Relaxed structures from a DFT study of Fe on Al's site in GaAl7N8 (Cm)

They can include metastable forms and reference structures, such as a clean host or a free molecule. Learned potentials proposed many of the starting structures, and made any amorphous part.

A periodic cell (Al27FeGa4N32, charge -1, atomic moments summing to 3.7 μB), relaxed in r2SCAN:
64
Lattice="-5.0094 -6.2314 -5.3961 5.0094 -6.2314 5.3961 -5.0098 -6.2314 5.3975" pbc="T T T"
Ga -5.009 -6.23 -5.391
Al -5.015 -7.784 -2.684
N -4.378 -9.344 -1.837
Al -2.477 -9.34 -1.813
N -4.58 -6.232 -1.775
Fe -2.529 -6.232 -1.813
Al -2.476 -3.12 -1.813
N -6.91 -12.462 0.005
Al -5.004 -12.462 0.004
N -6.964 -9.327 -0.016
Ga -5.014 -9.341 -0.002
N -1.9 -9.343 0.001
Ga -0.02 -6.23 0
N -1.899 -3.116 0.001
N -1.937 -6.23 0.127
Al -7.508 -10.891 0.9
N -4.385 -10.934 0.908
Al -2.499 -10.897 0.897
N 0.611 -10.873 0.927
N -4.4 -7.759 0.934
Al -2.5 -7.793 0.923
N 0.614 -7.825 0.929
Al -2.499 -4.666 0.923
N 0.616 -4.636 0.929
N 0.612 -1.588 0.926
N -6.851 -14.122 2.622
N -6.851 -10.801 2.623
Al -5 -14.024 2.696
N -1.915 -14.033 2.687
Al -5 -10.898 2.697
N -1.913 -10.89 2.686
Al -0.003 -10.908 2.714
Al -5.008 -7.787 2.71
N -1.893 -7.8 2.725
Al 0.004 -7.795 2.705
N -1.894 -4.659 2.725
Al 0.003 -4.664 2.704
N -4.41 -15.584 3.606
Al -2.515 -15.57 3.593
N -4.376 -12.462 3.559
Al -2.467 -12.461 3.598
Al -2.513 -9.353 3.591
N -4.408 -9.338 3.606
N 0.633 -9.348 3.559
N -4.38 -6.23 3.564
Al -2.483 -6.23 3.6
N 0.589 -6.229 3.596
Al 2.495 -6.23 3.595
Al -5.002 -15.577 5.403
N -1.926 -12.462 5.42
Al -0.017 -12.461 5.414
N -1.954 -9.364 5.38
Ga -0.004 -9.351 5.394
Al -5.002 -9.347 5.403
N 3.057 -6.229 5.394
Al -2.508 -14.017 6.311
Al -2.506 -10.906 6.311
N 0.611 -10.932 6.33
Al -2.498 -7.801 6.296
N 0.625 -7.759 6.304
Al 2.51 -7.794 6.292
N -1.896 -14 8.104
N -1.896 -10.923 8.105
Al 0.001 -10.905 8.106

A periodic cell (Al27FeGa4N32, charge +1, atomic moments summing to 3.7 μB), relaxed in r2SCAN:
64
Lattice="-5.0094 -6.2314 -5.3961 5.0094 -6.2314 5.3961 -5.0098 -6.2314 5.3975" pbc="T T T"
Al -4.995 -7.834 -2.714
N -4.383 -9.357 -1.832
Al -2.493 -9.374 -1.787
N -4.396 -6.229 -1.779
Fe -2.514 -6.23 -1.79
Al -5 -12.461 0.002
Ga -5.018 -9.351 0.003
N -1.9 -9.35 0.008
N -6.97 -9.341 -0.003
N -1.991 -6.231 0.033
N -1.9 -3.11 0.007
Al -5.006 -6.23 0.061
Al -7.515 -10.908 0.879
N -4.393 -10.935 0.926
Al -2.495 -10.909 0.906
N 0.617 -10.872 0.916
N -4.4 -7.768 0.93
Al -2.518 -7.827 0.928
N 0.603 -7.811 0.917
Al -2.518 -4.633 0.928
N 0.603 -4.65 0.917
N 0.617 -1.588 0.916
N -6.916 -14.047 2.686
Al -4.993 -14.019 2.697
N -1.88 -14.013 2.707
N -6.918 -10.876 2.685
Al -4.993 -10.905 2.697
N -1.88 -10.909 2.707
Al 0.014 -10.858 2.682
Al -5.01 -7.786 2.711
N -1.899 -7.795 2.706
Al 0 -7.78 2.704
N -1.898 -4.664 2.706
Al 0.001 -4.68 2.704
N -4.42 -15.57 3.595
Al -2.51 -15.573 3.596
N -4.389 -12.462 3.555
Al -2.489 -12.461 3.599
N -4.42 -9.353 3.595
Al -2.509 -9.35 3.596
N 0.627 -9.335 3.564
Al 2.516 -9.317 3.61
N -4.383 -6.23 3.561
Al -2.489 -6.23 3.594
N 0.592 -6.23 3.599
Al 2.494 -6.23 3.593
Al -5.004 -15.575 5.396
Ga -4.992 -12.462 5.387
N -1.893 -12.461 5.396
N -1.96 -9.351 5.394
Al -5.004 -9.349 5.396
Ga -0.009 -9.341 5.4
N -1.898 -6.23 5.397
N 3.053 -6.23 5.393
Ga 5.002 -6.23 5.39
Al -2.501 -14.016 6.304
Al -2.501 -10.907 6.304
N 0.609 -10.925 6.327
Al -2.505 -7.783 6.276
N 0.616 -7.756 6.322
Al 2.514 -7.783 6.302
N -1.899 -14.01 8.096
N -1.899 -10.913 8.096
Al -0.001 -10.906 8.107

A periodic cell (Al27FeGa4N32, charge +3, atomic moments summing to 1.8 μB), relaxed in r2SCAN:
64
Lattice="-5.0094 -6.2314 -5.3961 5.0094 -6.2314 5.3961 -5.0098 -6.2314 5.3975" pbc="T T T"
Al -5.01 -7.859 -2.732
Al -7.517 -9.351 -1.798
N -4.391 -9.357 -1.83
N -4.304 -6.23 -1.801
Fe -2.513 -6.23 -1.803
Al -2.525 -9.405 -1.747
N -1.988 -6.23 -0.118
N -6.972 -9.357 0.015
Ga -5.024 -9.355 0.008
N -1.899 -9.358 0.01
N -1.899 -3.102 0.01
Al -7.544 -10.931 0.838
N -4.408 -10.936 0.935
Al -2.5 -10.918 0.914
N 0.613 -10.878 0.916
Al -2.532 -7.865 0.925
N -4.395 -7.766 0.922
N 0.598 -7.813 0.915
Al -2.532 -4.595 0.925
N 0.598 -4.648 0.915
N 0.613 -1.583 0.916
Al -4.926 -14.008 2.714
N -1.878 -14.016 2.716
Al -4.926 -10.916 2.715
N -1.877 -10.906 2.716
Al -0.001 -10.833 2.664
Al -5.008 -7.786 2.711
N -1.902 -7.784 2.684
Al -0.002 -7.772 2.701
N -1.903 -4.676 2.685
Al -0.003 -4.689 2.701
N -6.944 -13.931 2.761
N -6.944 -10.992 2.761
N -4.425 -15.569 3.596
N -4.358 -12.462 3.566
Al -2.465 -12.461 3.606
N -4.424 -9.354 3.596
Al -2.507 -9.34 3.598
N 0.618 -9.335 3.566
Al 2.485 -9.286 3.649
N -4.392 -6.23 3.56
Al -2.501 -6.23 3.583
N 0.594 -6.23 3.595
Al 2.491 -6.23 3.594
Al -5.004 -15.578 5.396
Ga -4.92 -12.462 5.387
N -1.883 -12.461 5.401
Al -5.004 -9.345 5.396
N -1.963 -9.334 5.411
Ga -0.015 -9.337 5.404
N -1.896 -6.23 5.389
Al 0.013 -6.23 5.392
N 3.044 -6.23 5.394
Ga 4.986 -6.23 5.382
Al -0.001 -12.462 5.48
Al -2.534 -7.76 6.234
Al -2.502 -14.022 6.303
Al -2.502 -10.901 6.303
N 0.614 -10.926 6.318
N 0.601 -7.756 6.331
Al 2.509 -7.774 6.31
N -1.9 -14.032 8.093
N -1.9 -10.89 8.093
Al 0.002 -10.906 8.108

A periodic cell (Al27FeGa4N32, charge -3, atomic moments summing to 2.3 μB), relaxed in r2SCAN:
64
Lattice="-5.0094 -6.2314 -5.3961 5.0094 -6.2314 5.3961 -5.0098 -6.2314 5.3975" pbc="T T T"
Ga -5.006 -6.229 -5.387
Al -4.883 -7.755 -2.668
Fe -2.829 -6.568 -2.027
Al -7.468 -9.353 -1.787
N -4.432 -9.411 -1.824
Al -2.52 -9.207 -1.783
Al -2.479 -3.14 -1.804
N -4.734 -6.142 -1.732
N -1.945 -12.449 0.001
N -6.977 -9.358 0.025
Ga -5.035 -9.357 0.01
N -1.883 -9.354 0.014
Ga -0.041 -6.23 -0.041
N -1.904 -3.123 0.001
N -1.926 -6.212 0.089
Al -2.516 -7.765 0.836
N -4.378 -10.945 0.915
Al -2.498 -10.887 0.902
N 0.593 -10.859 0.919
N -4.422 -7.759 0.947
N 0.616 -7.82 0.923
Al -2.504 -4.685 0.891
N 0.616 -4.641 0.919
N 0.557 -1.621 0.862
Al -7.521 -10.982 0.991
N -6.65 -14.217 2.581
Al -4.881 -14.023 2.691
N -1.865 -14.045 2.699
Al -5.012 -10.925 2.708
N -1.923 -10.855 2.686
Al -0.018 -10.866 2.704
N -6.834 -10.795 2.671
Al -5.018 -7.793 2.72
N -1.912 -7.792 2.688
Al -0.015 -7.787 2.687
N -1.9 -4.67 2.699
Al -0.011 -4.69 2.687
N -4.343 -15.593 3.622
N -4.294 -12.456 3.56
Al -2.373 -12.455 3.613
N -4.409 -9.345 3.595
Al -2.522 -9.326 3.599
N 0.623 -9.32 3.559
N -4.389 -6.222 3.557
Al -2.487 -6.229 3.58
N 0.593 -6.241 3.583
Al 2.494 -6.208 3.6
Al -4.995 -15.568 5.39
Al -0.023 -12.44 5.45
Al -5.015 -9.372 5.38
N -1.974 -9.321 5.393
Ga -0.026 -9.323 5.405
N -1.873 -6.226 5.353
Al 0.018 -6.236 5.393
N -1.932 -12.451 5.471
Al -2.509 -14.026 6.327
Al -2.508 -10.871 6.334
Al 2.568 -7.796 6.304
N 0.693 -7.749 6.282
N 0.602 -10.908 6.352
Al -2.538 -7.688 6.411
N -1.904 -13.993 8.127
N -1.912 -10.891 8.134
Al -0.014 -10.872 8.124

A periodic cell (Al27FeGa4N32, charge -2, atomic moments summing to 2.7 μB), relaxed in r2SCAN:
64
Lattice="-5.0094 -6.2314 -5.3961 5.0094 -6.2314 5.3961 -5.0098 -6.2314 5.3975" pbc="T T T"
Ga -5.004 -6.23 -5.386
Al -5.001 -7.78 -2.686
N -4.379 -9.35 -1.836
Al -2.474 -9.323 -1.811
N -4.745 -6.225 -1.78
Fe -2.681 -6.247 -1.831
Al -2.475 -3.137 -1.811
Al -5.005 -12.462 0.004
N -1.948 -12.461 0.002
N -6.963 -9.331 -0.016
Ga -5.015 -9.342 -0.001
N -1.895 -9.344 0.003
Ga -0.017 -6.23 -0.016
N -1.895 -3.115 0.003
N -1.907 -6.229 0.132
Al -7.499 -10.902 0.929
N -4.38 -10.937 0.904
Al -2.499 -10.892 0.897
N 0.615 -10.869 0.919
N -4.397 -7.761 0.938
Al -2.493 -7.776 0.901
N 0.622 -7.829 0.931
Al -2.493 -4.683 0.903
N 0.623 -4.63 0.931
N 0.615 -1.591 0.917
N -6.822 -14.161 2.613
N -6.829 -10.772 2.621
N -1.917 -14.052 2.678
Al -4.998 -14.015 2.7
Al -5.003 -10.911 2.7
N -1.92 -10.869 2.676
Al 0.002 -10.905 2.709
Al -5.009 -7.793 2.711
N -1.894 -7.798 2.721
Al 0.002 -7.793 2.701
N -1.893 -4.662 2.721
Al 0.002 -4.665 2.701
N -4.401 -15.586 3.609
Al -2.511 -15.575 3.591
N -4.336 -12.462 3.556
Al -2.41 -12.461 3.6
N -4.404 -9.337 3.608
Al -2.514 -9.347 3.59
N 0.629 -9.339 3.56
N -4.379 -6.231 3.564
Al -2.481 -6.229 3.596
N 0.591 -6.229 3.595
Al 2.496 -6.23 3.6
Al -4.999 -15.573 5.401
N -1.93 -12.461 5.448
Al -0.008 -12.459 5.411
Al -5 -9.35 5.401
N -1.953 -9.36 5.377
Ga -0.005 -9.35 5.395
N -1.898 -6.23 5.394
Al -2.504 -14.021 6.32
Al -2.503 -10.901 6.319
N 0.613 -10.929 6.336
Al -2.489 -7.79 6.323
N 0.632 -7.755 6.299
Al 2.512 -7.799 6.294
N -1.895 -13.997 8.115
N -1.895 -10.928 8.115
Al 0 -10.899 8.109

A periodic cell (Al27FeGa4N32, atomic moments summing to 4.6 μB), relaxed in r2SCAN:
64
Lattice="-5.0094 -6.2314 -5.3961 5.0094 -6.2314 5.3961 -5.0098 -6.2314 5.3975" pbc="T T T"
Al -5.017 -7.8 -2.699
Al -2.488 -9.361 -1.797
N -4.383 -9.346 -1.836
N -4.488 -6.229 -1.799
Fe -2.513 -6.23 -1.804
Al -2.488 -3.1 -1.796
N -6.911 -12.461 0.007
Al -5.003 -12.462 0.004
Ga -0.004 -12.462 0
N -6.965 -9.338 -0.006
Ga -5.014 -9.345 0
N -1.901 -9.346 0.005
N -1.901 -3.114 0.005
N -1.938 -6.231 0.067
Al -7.513 -10.9 0.894
N -4.393 -10.934 0.918
Al -2.502 -10.902 0.903
N 0.613 -10.873 0.923
N -4.397 -7.757 0.926
Al -2.505 -7.803 0.921
N 0.615 -7.823 0.927
Al -2.504 -4.658 0.92
N 0.615 -4.639 0.926
N 0.613 -1.588 0.922
N -6.883 -14.075 2.671
Al -4.992 -14.023 2.7
N -1.906 -14.027 2.698
Al -4.993 -10.9 2.7
N -1.907 -10.895 2.698
Al -0.009 -10.89 2.697
N -6.884 -10.848 2.67
Al -5.007 -7.785 2.706
N -1.896 -7.795 2.712
Al 0.002 -7.789 2.705
N -1.896 -4.665 2.712
Al 0.003 -4.671 2.705
N -4.415 -15.581 3.6
Al -2.514 -15.576 3.594
N -4.385 -12.462 3.561
Al -2.483 -12.461 3.597
N -4.415 -9.342 3.601
Al -2.514 -9.347 3.596
N 0.627 -9.345 3.56
N -4.381 -6.231 3.563
Al -2.486 -6.23 3.599
N 0.591 -6.23 3.598
Al 2.496 -6.23 3.595
Al -5.003 -15.576 5.4
Ga -5.001 -12.462 5.403
N -1.91 -12.462 5.406
Al -0.004 -12.461 5.412
N -1.956 -9.353 5.391
Al -5.003 -9.347 5.401
Ga -0.006 -9.347 5.396
N 3.053 -6.23 5.396
Al -2.503 -14.017 6.306
Al -2.502 -10.907 6.306
N 0.613 -10.934 6.323
Al -2.504 -7.791 6.292
N 0.617 -7.758 6.314
Al 2.508 -7.79 6.3
N -1.896 -14.007 8.1
N -1.897 -10.916 8.1
Al 0.002 -10.908 8.103

A periodic cell (Al27FeGa4N32, charge +2, atomic moments summing to 0.9 μB), relaxed in r2SCAN:
64
Lattice="-5.0094 -6.2314 -5.3961 5.0094 -6.2314 5.3961 -5.0098 -6.2314 5.3975" pbc="T T T"
Al -4.997 -7.837 -2.71
N -4.385 -9.358 -1.831
Al -2.51 -9.373 -1.765
Al -7.515 -9.348 -1.8
N -4.33 -6.231 -1.788
Fe -2.507 -6.231 -1.794
N -2.002 -6.229 -0.073
N -6.971 -9.357 0.013
Ga -5.021 -9.354 0.006
N -1.9 -9.358 0.006
N -1.901 -3.102 0.006
Al -5.009 -6.231 0.063
Al -7.542 -10.926 0.858
N -4.404 -10.936 0.935
Al -2.499 -10.914 0.913
N 0.607 -10.876 0.921
N -4.397 -7.765 0.925
Al -2.526 -7.85 0.916
N 0.598 -7.811 0.914
N 0.597 -4.65 0.914
Al -2.526 -4.609 0.916
N 0.606 -1.585 0.921
Al -4.949 -14.009 2.716
N -1.875 -14.017 2.713
N -6.925 -13.937 2.73
N -6.923 -10.986 2.731
Al -4.948 -10.914 2.716
N -1.874 -10.906 2.713
Al 0.013 -10.855 2.686
Al -5.008 -7.788 2.71
N -1.901 -7.785 2.687
Al -0.001 -7.777 2.701
N -1.902 -4.674 2.687
Al -0.001 -4.683 2.701
N -4.418 -15.572 3.597
N -4.361 -12.461 3.566
Al -2.469 -12.461 3.602
N -4.418 -9.351 3.597
Al -2.505 -9.343 3.596
N 0.625 -9.333 3.565
Al 2.499 -9.319 3.631
N -4.392 -6.23 3.56
Al -2.498 -6.23 3.586
N 0.593 -6.23 3.596
Al 2.493 -6.23 3.591
Al -5.005 -15.579 5.397
Ga -4.963 -12.462 5.384
N -1.889 -12.462 5.401
Al -5.005 -9.344 5.396
N -1.962 -9.335 5.408
Ga -0.012 -9.338 5.402
N -1.9 -6.23 5.391
Al 0.011 -6.23 5.395
N 3.044 -6.23 5.392
Ga 4.989 -6.23 5.387
Al -2.505 -14.022 6.302
Al -2.506 -10.901 6.301
N 0.611 -10.927 6.321
Al -2.533 -7.765 6.253
N 0.604 -7.756 6.331
Al 2.509 -7.777 6.309
N -1.901 -14.034 8.094
N -1.901 -10.889 8.094
Al 0.001 -10.904 8.107

A periodic cell (Al27FeGa4N32, charge +2, atomic moments summing to 2.8 μB), relaxed in r2SCAN:
64
Lattice="-5.0094 -6.2314 -5.3961 5.0094 -6.2314 5.3961 -5.0098 -6.2314 5.3975" pbc="T T T"
Al -5.001 -7.838 -2.721
N -4.386 -9.351 -1.832
Al -2.511 -9.374 -1.763
N -4.344 -6.23 -1.768
Fe -2.498 -6.23 -1.785
Ga -5.02 -9.35 0.005
N -6.971 -9.349 0.009
N -1.901 -9.345 0.01
N -2.008 -6.23 -0.011
N -1.9 -3.115 0.01
Al -5.002 -6.23 0.073
Al -7.531 -10.926 0.846
N -4.396 -10.936 0.925
Al -2.495 -10.912 0.904
N 0.613 -10.875 0.915
N -4.401 -7.769 0.933
Al -2.528 -7.838 0.937
N 0.599 -7.81 0.917
N 0.599 -4.65 0.917
Al -2.528 -4.623 0.937
N 0.613 -1.586 0.915
N -6.923 -13.959 2.692
Al -4.953 -14.004 2.698
N -1.879 -14.011 2.709
N -6.923 -10.964 2.692
Al -4.953 -10.919 2.698
N -1.879 -10.911 2.708
Al 0.008 -10.854 2.676
Al -5.009 -7.792 2.713
N -1.901 -7.796 2.704
Al -0.002 -7.779 2.703
N -1.902 -4.664 2.704
Al -0.002 -4.681 2.703
N -4.426 -15.562 3.595
Al -2.508 -15.572 3.599
N -4.371 -12.461 3.566
Al -2.475 -12.461 3.608
N -4.425 -9.361 3.594
Al -2.508 -9.351 3.599
N 0.624 -9.341 3.564
Al 2.498 -9.318 3.634
N -4.391 -6.23 3.557
Al -2.495 -6.23 3.584
N 0.593 -6.23 3.593
Al 2.489 -6.23 3.594
Al -5.006 -15.572 5.398
Ga -4.973 -12.462 5.391
N -1.885 -12.462 5.404
Al -5.006 -9.352 5.397
N -1.962 -9.343 5.405
Ga -0.011 -9.342 5.402
N -1.894 -6.23 5.381
Al 0.014 -6.23 5.39
N 3.052 -6.23 5.39
Ga 4.996 -6.23 5.384
Al -2.521 -7.766 6.242
Al -2.504 -14.018 6.304
Al -2.504 -10.905 6.303
N 0.609 -10.923 6.329
N 0.613 -7.756 6.321
Al 2.514 -7.78 6.3
N -1.901 -14.031 8.097
N -1.901 -10.892 8.097
Al 0 -10.9 8.109

A periodic cell (Al27FeGa4N32, charge -1, atomic moments summing to 3.7 μB), relaxed in r2SCAN:
64
Lattice="-5.0094 -6.2314 -5.3961 5.0094 -6.2314 5.3961 -5.0098 -6.2314 5.3975" pbc="T T T"
Al -5.004 -7.786 -2.695
N -4.372 -9.346 -1.852
Al -2.485 -9.34 -1.806
N -4.411 -6.232 -1.794
Al -2.5 -6.209 -1.799
Al -2.486 -3.112 -1.779
Ga -5.013 -9.341 -0.005
N -1.914 -9.335 -0.009
N -6.921 -9.233 -0.043
Al -5 -6.228 0.005
N -1.955 -6.235 0.015
Ga -0.005 -6.235 -0.001
N -1.901 -3.101 0.031
Al 0.003 -3.115 0.004
Fe -7.51 -10.923 0.914
N -4.393 -10.937 0.922
Al -2.489 -10.898 0.904
N 0.461 -10.892 0.906
Al -2.505 -7.795 0.9
N 0.611 -7.823 0.92
N -4.39 -7.749 0.928
Al -2.497 -4.668 0.909
N 0.61 -4.643 0.924
N 0.613 -1.592 0.921
N -6.905 -14.009 2.706
Al -5.005 -14.014 2.703
N -1.891 -14.012 2.693
Al -4.995 -10.908 2.715
N -1.909 -10.901 2.714
Al 0 -10.91 2.691
Al -5.008 -7.789 2.701
N -1.896 -7.81 2.682
Al 0 -7.797 2.697
N -1.899 -4.664 2.705
Al -0.001 -4.669 2.704
N -6.847 -10.887 2.843
N -4.413 -15.575 3.59
Al -2.502 -15.565 3.607
N -4.367 -12.473 3.568
Al -2.478 -12.463 3.605
N -4.406 -9.334 3.605
Al -2.509 -9.348 3.597
N 0.621 -9.35 3.56
N -4.387 -6.234 3.553
Al -2.486 -6.244 3.584
N 0.592 -6.232 3.586
Al 2.489 -6.23 3.587
N -1.877 -6.355 5.328
Al -5.007 -15.588 5.395
N -1.894 -12.44 5.409
N -1.956 -9.367 5.399
Ga -0.007 -9.345 5.396
Al -0.012 -6.236 5.396
N 3.022 -6.239 5.385
Ga 4.983 -6.242 5.387
Al -2.502 -14.002 6.3
Al -2.506 -10.907 6.308
N 0.619 -10.932 6.322
Al -2.5 -7.797 6.3
N 0.613 -7.761 6.323
Al 2.501 -7.784 6.31
N -1.9 -14.013 8.102
N -1.894 -10.908 8.1
Al 0.007 -10.904 8.102

A periodic cell (Al27FeGa4N32, charge +1, atomic moments summing to 3.7 μB), relaxed in r2SCAN:
64
Lattice="-5.0094 -6.2314 -5.3961 5.0094 -6.2314 5.3961 -5.0098 -6.2314 5.3975" pbc="T T T"
Al -5.008 -7.791 -2.692
Al -2.485 -9.355 -1.802
N -4.389 -9.348 -1.832
Al -2.521 -6.263 -1.784
N -4.417 -6.235 -1.796
N -1.937 -12.45 0.005
Ga -4.993 -9.361 -0.003
N -1.896 -9.351 0.005
N -7.003 -9.333 -0.026
Al -5.007 -6.234 0.008
N -1.96 -6.237 0.005
Ga -0.008 -6.218 -0.001
N -1.898 -3.113 0.009
Fe -7.515 -10.895 0.909
N -4.397 -10.939 0.924
Al -2.501 -10.897 0.911
N 0.63 -10.835 0.934
N -4.409 -7.772 0.918
Al -2.503 -7.797 0.908
N 0.606 -7.805 0.927
Al -2.504 -4.672 0.9
N 0.614 -4.639 0.924
N 0.62 -1.584 0.925
N -6.906 -14.023 2.707
Al -5.006 -14.014 2.698
N -1.896 -14.023 2.702
N -6.927 -10.921 2.736
Al -4.991 -10.916 2.703
N -1.886 -10.901 2.699
Al -5.009 -7.793 2.701
N -1.904 -7.797 2.701
Al -0.004 -7.786 2.707
N -1.896 -4.67 2.695
Al 0.004 -4.673 2.7
Al 0.007 -10.894 2.753
Al -2.53 -15.581 3.547
N -4.422 -15.577 3.589
N -4.384 -12.462 3.561
Al -2.485 -12.465 3.598
N -4.425 -9.355 3.594
Al -2.512 -9.347 3.595
N 0.624 -9.336 3.569
Al 2.509 -9.324 3.616
N -4.38 -6.231 3.557
Al -2.486 -6.228 3.573
N 0.597 -6.23 3.599
Al 2.502 -6.225 3.592
Al -5.009 -15.527 5.377
N -1.902 -12.465 5.399
Al -5.002 -9.351 5.401
N -1.956 -9.35 5.394
Ga -0.004 -9.345 5.406
Ga -5.003 -6.26 5.376
N -1.883 -6.253 5.384
Al 0.029 -6.239 5.396
Al -2.524 -13.987 6.323
Al -2.505 -10.908 6.304
N 0.612 -10.938 6.318
Al -2.499 -7.803 6.317
N 0.623 -7.756 6.32
Al 2.516 -7.789 6.304
N -1.899 -14.017 8.101
N -1.899 -10.911 8.098
Al -0.002 -10.907 8.093

A periodic cell (Al27FeGa4N32, charge +3, atomic moments summing to 1.8 μB), relaxed in r2SCAN:
64
Lattice="-5.0094 -6.2314 -5.3961 5.0094 -6.2314 5.3961 -5.0098 -6.2314 5.3975" pbc="T T T"
Al -5.023 -7.799 -2.685
Al -2.483 -9.362 -1.793
N -4.395 -9.349 -1.825
Al -2.546 -6.304 -1.786
N -4.42 -6.24 -1.8
N -1.939 -12.457 0.013
Al -4.922 -12.45 0.009
Ga -4.923 -9.352 0.006
N -1.877 -9.35 0.016
Al -5.007 -6.23 0.01
N -1.957 -6.223 -0.019
Ga -0.005 -6.214 -0.005
N -1.905 -3.123 -0.013
N -6.946 -12.38 0.059
N -6.996 -9.435 0.062
Fe -7.51 -10.906 0.908
N -4.369 -10.93 0.92
Al -2.478 -10.898 0.914
N 0.739 -10.88 0.921
N -4.401 -7.764 0.921
Al -2.492 -7.784 0.909
N 0.609 -7.813 0.928
Al -2.514 -4.67 0.892
N 0.617 -4.644 0.922
N 0.602 -1.594 0.929
N -6.942 -10.905 2.597
N -6.905 -14.028 2.708
Al -5.007 -14.014 2.699
N -1.909 -14.037 2.719
Al -4.927 -10.903 2.687
N -1.877 -10.9 2.699
Al -5.007 -7.79 2.7
N -1.906 -7.78 2.716
Al -0.01 -7.782 2.71
N -1.894 -4.668 2.692
Al 0.006 -4.673 2.694
Al 0 -10.905 2.782
Al -2.543 -15.601 3.53
Al -2.517 -6.208 3.533
N -4.417 -15.58 3.594
N -4.399 -12.455 3.553
Al -2.492 -12.467 3.597
N -4.431 -9.352 3.59
Al -2.514 -9.34 3.593
N 0.623 -9.339 3.559
Al 2.489 -9.273 3.616
N -4.387 -6.225 3.559
N 0.581 -6.228 3.608
Al 2.497 -6.213 3.597
Al -5.007 -15.511 5.361
N -1.905 -12.479 5.395
Al -5.009 -9.366 5.395
N -1.958 -9.329 5.39
Ga -0.007 -9.348 5.405
Ga -5.029 -6.309 5.352
Al -2.507 -10.907 6.304
N 0.606 -10.935 6.317
N 0.606 -7.753 6.315
Al 2.509 -7.801 6.308
Al -2.533 -13.961 6.356
Al -2.537 -7.838 6.354
N -1.895 -14.003 8.106
N -1.906 -10.907 8.098
Al -0.015 -10.904 8.088

A periodic cell (Al27FeGa4N32, charge -3, atomic moments summing to 2.3 μB), relaxed in r2SCAN:
64
Lattice="-5.0094 -6.2314 -5.3961 5.0094 -6.2314 5.3961 -5.0098 -6.2314 5.3975" pbc="T T T"
Al -5.017 -7.798 -2.696
N -4.38 -9.36 -1.86
Al -2.557 -6.178 -1.944
Al -2.519 -3.164 -1.921
Al -7.51 -9.353 -1.799
Al -2.495 -9.338 -1.811
N -4.493 -6.278 -1.739
N -6.933 -9.274 -0.076
Al -5.017 -12.445 0.001
Ga -5.051 -9.378 0.004
N -1.927 -9.315 -0.026
N -1.991 -6.239 -0.035
Ga -0.039 -6.229 -0.038
N -1.921 -3.102 -0.019
N 0.318 -10.868 0.829
N -4.317 -10.936 0.912
Al -2.407 -10.898 0.908
N -4.398 -7.775 0.936
Al -2.519 -7.783 0.881
N 0.589 -7.805 0.91
Al -2.509 -4.668 0.859
N 0.595 -4.645 0.905
N 0.59 -1.606 0.914
Fe -7.796 -10.908 1.361
N -6.88 -14.042 2.713
Al -4.993 -14 2.703
N -1.892 -14.03 2.672
Al -4.867 -10.907 2.714
N -1.875 -10.898 2.737
Al 0.114 -10.906 2.673
Al -4.993 -7.802 2.706
N -1.892 -7.79 2.662
Al -0.006 -7.787 2.697
N -1.901 -4.67 2.663
Al -0.007 -4.672 2.685
N -6.634 -10.906 2.954
N -4.371 -6.235 3.535
N -4.41 -15.571 3.572
N -4.3 -12.492 3.575
Al -2.42 -12.476 3.622
N -4.336 -9.315 3.612
Al -2.452 -9.33 3.617
N 0.569 -9.306 3.618
Al -2.467 -6.229 3.601
N 0.606 -6.219 3.57
Al 2.497 -6.236 3.585
N -1.833 -6.331 5.302
Al -5.025 -15.552 5.366
N -1.915 -12.465 5.45
Al -0.019 -12.483 5.435
Al -5.024 -9.351 5.371
N -1.978 -9.338 5.445
Ga -0.036 -9.319 5.43
Ga -5.016 -6.252 5.369
N 3.036 -6.254 5.372
Al -2.517 -14.097 6.321
Al -2.518 -10.906 6.308
N 0.603 -10.933 6.324
Al 2.504 -7.798 6.284
Al -2.516 -7.685 6.323
N 0.625 -7.741 6.333
N -1.874 -13.993 8.108
N -1.896 -10.907 8.103
Al 0.007 -10.905 8.103

A periodic cell (Al27FeGa4N32, charge -2, atomic moments summing to 2.7 μB), relaxed in r2SCAN:
64
Lattice="-5.0094 -6.2314 -5.3961 5.0094 -6.2314 5.3961 -5.0098 -6.2314 5.3975" pbc="T T T"
Al -5.005 -7.785 -2.698
N -4.375 -9.347 -1.857
Al -2.492 -9.339 -1.81
N -4.418 -6.234 -1.788
Al -2.502 -6.212 -1.807
Al -2.475 -3.131 -1.799
N -6.922 -9.229 -0.078
Al -5.006 -12.458 -0.001
Ga -5.037 -9.36 0.001
N -1.928 -9.319 -0.023
Al -0.004 -9.343 -0.003
Al -5.004 -6.237 0.009
N -1.959 -6.243 0.022
Ga -0.01 -6.234 -0.007
N -1.899 -3.1 0.029
N -4.36 -10.936 0.925
Al -2.443 -10.897 0.906
N 0.32 -10.866 0.914
N -4.393 -7.755 0.931
Al -2.511 -7.798 0.903
N 0.616 -7.814 0.918
Al -2.496 -4.669 0.901
N 0.611 -4.642 0.918
N 0.617 -1.592 0.92
Fe -7.637 -10.927 0.953
N -6.903 -14.015 2.703
Al -5.005 -14.012 2.699
N -1.889 -14.008 2.683
Al -5 -10.907 2.707
N -1.919 -10.9 2.74
Al 0.002 -10.902 2.696
Al -5.003 -7.79 2.702
N -1.892 -7.81 2.679
Al 0.002 -7.796 2.696
N -1.895 -4.668 2.691
Al 0.001 -4.67 2.7
N -6.822 -10.907 2.899
N -4.379 -6.234 3.549
N -4.417 -15.572 3.586
Al -2.503 -15.572 3.599
N -4.363 -12.478 3.568
Al -2.478 -12.467 3.612
N -4.397 -9.33 3.607
Al -2.505 -9.34 3.607
N 0.627 -9.342 3.571
Al -2.473 -6.238 3.605
N 0.608 -6.229 3.572
Al 2.499 -6.236 3.585
N -1.826 -6.375 5.305
Ga -5.008 -18.687 5.396
N -1.896 -12.444 5.417
N -1.955 -9.364 5.412
Al -5.006 -9.342 5.398
Ga -0.008 -9.339 5.402
N 3.029 -6.249 5.374
Al -2.494 -14.036 6.295
Al -2.504 -10.908 6.308
N 0.618 -10.935 6.32
Al -2.492 -7.759 6.291
N 0.625 -7.763 6.327
Al 2.507 -7.783 6.3
N -1.892 -14.015 8.101
N -1.889 -10.908 8.099
Al 0.012 -10.906 8.104
